Relaxed crystal structures

YTe (P4/nmm), relaxed in r2SCAN:
{"group": "P4/nmm", "origin": 2, "cell": {"a": 4.27, "c": 6.411}, "sites": [["Y", "2c", 0.25, 0.25, 0.1922], ["Te", "2c", 0.25, 0.25, 0.7105]]}

LaY (P4/mmm), relaxed in r2SCAN:
{"group": "P4/mmm", "cell": {"a": 3.732, "c": 5.155}, "sites": [["Y", "1a", 0, 0, 0], ["La", "1d", 0.5, 0.5, 0.5]]}

YTh (P4/mmm), relaxed in PBEsol:
{"group": "P4/mmm", "cell": {"a": 3.491, "c": 5.015}, "sites": [["Y", "1a", 0, 0, 0], ["Th", "1d", 0.5, 0.5, 0.5]]}

YTe (P-6m2), relaxed in PBEsol:
{"group": "P-6m2", "cell": {"a": 4.046, "c": 4}, "sites": [["Y", "1a", 0, 0, 0], ["Te", "1d", "1/3", "2/3", 0.5]]}

LaY (P63/mmc), relaxed in r2SCAN:
{"group": "P6_3/mmc", "cell": {"a": 3.69, "c": 11.783}, "sites": [["La", "2a", 0, 0, 0], ["Y", "2c", "1/3", "2/3", 0.25]]}

LaY (R-3m), relaxed in PBEsol:
{"group": "R-3m", "cell": {"a": 3.602, "c": 17.249}, "sites": [["La", "3a", 0, 0, 0], ["Y", "3b", 0, 0, 0.5]]}

LaY (P-6m2), relaxed in r2SCAN:
{"group": "P-6m2", "cell": {"a": 3.739, "c": 5.877}, "sites": [["La", "1a", 0, 0, 0], ["Y", "1d", "1/3", "2/3", 0.5]]}

LaY (I41/amd), relaxed in PBEsol:
{"group": "I4_1/amd", "origin": 1, "cell": {"a": 5.063, "c": 10.227}, "sites": [["La", "4a", 0, 0, 0], ["Y", "4b", 0, 0, 0.5]]}

LaY (Pmmn), relaxed in r2SCAN:
{"group": "Pmmn", "origin": 2, "cell": {"a": 3.693, "b": 5.261, "c": 7.249}, "sites": [["La", "2a", 0.25, 0.25, 0.1248], ["Y", "2a", 0.25, 0.25, 0.6203]]}

LaY (R-3m), relaxed in PBEsol:
{"group": "R-3m", "cell": {"a": 3.586, "c": 35.177}, "sites": [["La", "6c", 0, 0, 0.1246], ["Y", "6c", 0, 0, 0.3734]]}

LaY (R-3m), relaxed in r2SCAN:
{"group": "R-3m", "cell": {"a": 3.681, "c": 36.091}, "sites": [["La", "6c", 0, 0, 0.1242], ["Y", "6c", 0, 0, 0.3732]]}
